Relaxed structures from a DFT study of Ti at the coincidence interface of Cu(111) with Ti(0001)

They can include metastable forms and reference structures, such as a clean host or a free molecule. Learned potentials proposed many of the starting structures, and made any amorphous part.

A slab (Cu84Ti37, net moment 9.7 μB), relaxed in r2SCAN with the first 21 atoms held:
121
Lattice="7.5846 4.379 0 -7.5846 4.379 0 0 0 34.55" pbc="T T F"
Ti -0.796 1.485 13.37
Ti -3.325 2.944 13.371
Ti 1.732 2.944 13.371
Ti -5.853 4.404 13.387
Ti -0.796 4.404 13.387
Ti 4.26 4.404 13.387
Ti -3.324 5.863 13.37
Ti 1.732 5.863 13.37
Ti -0.796 7.323 13.371
Cu -2.06 2.221 15.617
Cu 0.474 2.211 15.617
Cu 2.997 2.221 15.617
Cu -3.33 4.401 15.617
Cu 1.726 4.401 15.617
Cu 6.783 4.401 15.617
Cu -2.054 6.59 15.617
Cu 0.468 6.6 15.617
Cu 3.002 6.59 15.617
Cu -5.853 4.404 15.825
Cu -0.796 4.404 15.825
Cu 4.26 4.404 15.825
Ti 2.542 4.411 4.674
Ti 2.57 1.582 6.4
Ti 0.138 2.986 6.396
Ti 5.034 2.994 6.399
Ti 0.139 5.826 6.397
Ti 5.033 5.817 6.399
Ti 2.569 7.228 6.401
Ti 0.046 0.027 6.56
Ti -2.485 4.406 6.587
Ti 2.578 4.406 6.947
Ti -0.841 1.574 8.66
Ti -3.374 2.854 8.689
Ti -5.748 4.405 8.656
Ti -0.692 4.405 8.684
Ti -3.373 5.956 8.689
Ti -0.841 7.237 8.66
Ti 1.654 2.806 8.833
Ti 4.428 4.405 8.822
Ti 1.654 6.004 8.834
Ti -7.519 4.403 11.095
Ti -2.462 4.402 11.116
Ti 2.599 4.402 11.088
Ti -2.484 1.477 11.16
Ti -5.01 2.974 11.159
Ti 0.022 2.961 11.157
Ti 5.102 2.952 11.16
Ti -5.011 5.834 11.159
Ti 0.02 5.848 11.158
Cu -0.792 1.486 17.744
Cu -3.321 5.865 17.744
Cu 1.736 5.865 17.744
Cu 1.736 1.505 17.785
Cu -4.569 3.666 17.784
Cu -2.073 3.666 17.786
Cu 0.487 3.666 17.785
Cu 2.983 3.666 17.786
Cu 5.544 3.666 17.784
Cu -0.793 5.884 17.785
Cu 4.264 5.884 17.785
Cu 0.455 8.045 17.786
Cu 0.47 0.758 19.836
Cu -0.792 2.943 19.835
Cu 4.264 2.943 19.835
Cu -4.583 5.137 19.836
Cu -2.059 5.137 19.836
Cu 0.473 5.137 19.836
Cu 2.998 5.137 19.836
Cu 5.53 5.137 19.836
Cu 1.736 7.322 19.835
Cu -3.321 2.946 19.853
Cu 1.735 2.946 19.854
Cu -0.793 7.325 19.853
Cu -2.056 2.215 21.907
Cu 0.469 2.215 21.906
Cu 3 2.215 21.907
Cu -5.85 4.405 21.902
Cu -3.322 4.407 21.907
Cu -0.793 4.405 21.902
Cu 1.735 4.407 21.907
Cu 4.263 4.405 21.902
Cu 6.791 4.407 21.907
Cu -2.059 6.594 21.906
Cu 0.472 6.594 21.907
Cu 2.998 6.594 21.906
Cu -0.79 1.488 23.973
Cu 1.738 1.487 23.971
Cu -4.583 3.677 23.971
Cu -2.054 3.677 23.971
Cu 0.473 3.677 23.971
Cu 3.002 3.677 23.971
Cu 5.53 3.677 23.971
Cu -3.318 5.867 23.973
Cu -0.79 5.866 23.971
Cu 1.738 5.867 23.973
Cu 4.266 5.866 23.971
Cu 0.474 8.056 23.971
Cu 0.477 0.759 26.03
Cu -3.316 2.949 26.03
Cu -0.787 2.949 26.03
Cu 1.741 2.949 26.03
Cu 4.269 2.949 26.03
Cu -4.58 5.138 26.03
Cu -2.051 5.138 26.03
Cu 0.477 5.138 26.03
Cu 3.005 5.138 26.03
Cu 5.533 5.138 26.03
Cu -0.788 7.328 26.03
Cu 1.741 7.328 26.03
Cu -2.052 2.219 28.072
Cu 0.476 2.219 28.072
Cu 3.005 2.219 28.072
Cu -5.844 4.408 28.072
Cu -3.316 4.408 28.072
Cu -0.788 4.408 28.072
Cu 1.741 4.408 28.072
Cu 4.269 4.408 28.072
Cu 6.797 4.409 28.072
Cu -2.052 6.598 28.072
Cu 0.476 6.598 28.072
Cu 3.005 6.598 28.072

A slab (Cu84Ti37, net moment 9.7 μB), relaxed in r2SCAN with the first 21 atoms held:
121
Lattice="7.5846 4.379 0 -7.5846 4.379 0 0 0 34.55" pbc="T T F"
Ti -0.796 1.485 13.37
Ti -3.325 2.944 13.371
Ti 1.732 2.944 13.371
Ti -5.853 4.404 13.387
Ti -0.796 4.404 13.387
Ti 4.26 4.404 13.387
Ti -3.324 5.863 13.37
Ti 1.732 5.863 13.37
Ti -0.796 7.323 13.371
Cu -2.06 2.221 15.617
Cu 0.474 2.211 15.617
Cu 2.997 2.221 15.617
Cu -3.33 4.401 15.617
Cu 1.726 4.401 15.617
Cu 6.783 4.401 15.617
Cu -2.054 6.59 15.617
Cu 0.468 6.6 15.617
Cu 3.002 6.59 15.617
Cu -5.853 4.404 15.825
Cu -0.796 4.404 15.825
Cu 4.26 4.404 15.825
Ti 2.593 1.502 4.674
Ti 0.132 2.899 6.401
Ti -5.018 3.028 6.399
Ti 2.563 4.305 6.399
Ti -7.461 4.438 6.399
Ti -2.563 4.455 6.399
Ti -2.562 7.262 6.397
Ti -2.48 1.484 6.587
Ti 0.047 5.863 6.56
Ti -5.011 5.861 6.947
Ti -0.693 1.48 8.689
Ti -3.379 3.03 8.689
Ti -0.848 4.313 8.656
Ti 4.208 4.312 8.685
Ti 1.831 5.859 8.661
Ti -0.85 7.406 8.66
Ti 1.65 3.081 8.834
Ti -5.935 4.258 8.822
Ti -3.164 5.86 8.834
Ti -2.491 1.467 11.116
Ti -5.022 5.842 11.088
Ti 0.037 5.846 11.095
Ti -5.014 2.949 11.159
Ti 0.023 2.959 11.159
Ti 5.104 2.974 11.158
Ti -7.529 4.4 11.16
Ti -2.454 4.387 11.159
Ti 2.602 4.416 11.159
Cu -0.792 1.487 17.744
Cu -3.321 5.866 17.744
Cu 1.736 5.866 17.744
Cu 1.736 1.506 17.785
Cu -4.569 3.666 17.785
Cu -2.073 3.667 17.786
Cu 0.487 3.666 17.785
Cu 2.983 3.666 17.786
Cu 5.544 3.666 17.784
Cu -0.793 5.884 17.785
Cu 4.264 5.885 17.784
Cu 0.455 8.046 17.786
Cu 0.47 0.758 19.836
Cu -0.792 2.943 19.836
Cu 4.264 2.943 19.836
Cu -4.583 5.137 19.836
Cu -2.058 5.137 19.836
Cu 0.474 5.137 19.836
Cu 2.998 5.137 19.836
Cu 5.53 5.137 19.835
Cu 1.736 7.322 19.836
Cu -3.321 2.947 19.853
Cu 1.735 2.947 19.854
Cu -0.793 7.326 19.853
Cu -2.056 2.215 21.907
Cu 0.47 2.215 21.907
Cu 3 2.215 21.907
Cu -5.85 4.405 21.902
Cu -3.321 4.407 21.907
Cu -0.793 4.405 21.902
Cu 1.735 4.407 21.907
Cu 4.263 4.405 21.902
Cu 6.791 4.407 21.907
Cu -2.058 6.594 21.907
Cu 0.472 6.594 21.907
Cu 2.998 6.594 21.907
Cu -0.79 1.488 23.973
Cu 1.738 1.488 23.971
Cu -4.583 3.678 23.971
Cu -2.054 3.677 23.971
Cu 0.474 3.678 23.971
Cu 3.002 3.677 23.971
Cu 5.53 3.678 23.971
Cu -3.318 5.867 23.973
Cu -0.79 5.867 23.971
Cu 1.738 5.867 23.973
Cu 4.266 5.867 23.971
Cu 0.474 8.056 23.971
Cu 0.477 0.76 26.03
Cu -3.316 2.949 26.03
Cu -0.788 2.949 26.031
Cu 1.741 2.949 26.03
Cu 4.269 2.949 26.03
Cu -4.58 5.139 26.031
Cu -2.051 5.139 26.03
Cu 0.477 5.139 26.031
Cu 3.005 5.139 26.031
Cu 5.533 5.139 26.031
Cu -0.788 7.328 26.03
Cu 1.741 7.328 26.03
Cu -2.052 2.219 28.072
Cu 0.476 2.219 28.073
Cu 3.005 2.219 28.072
Cu -5.844 4.409 28.072
Cu -3.316 4.409 28.073
Cu -0.788 4.409 28.072
Cu 1.74 4.409 28.073
Cu 4.268 4.409 28.072
Cu 6.797 4.409 28.073
Cu -2.052 6.598 28.073
Cu 0.476 6.598 28.073
Cu 3.004 6.598 28.073
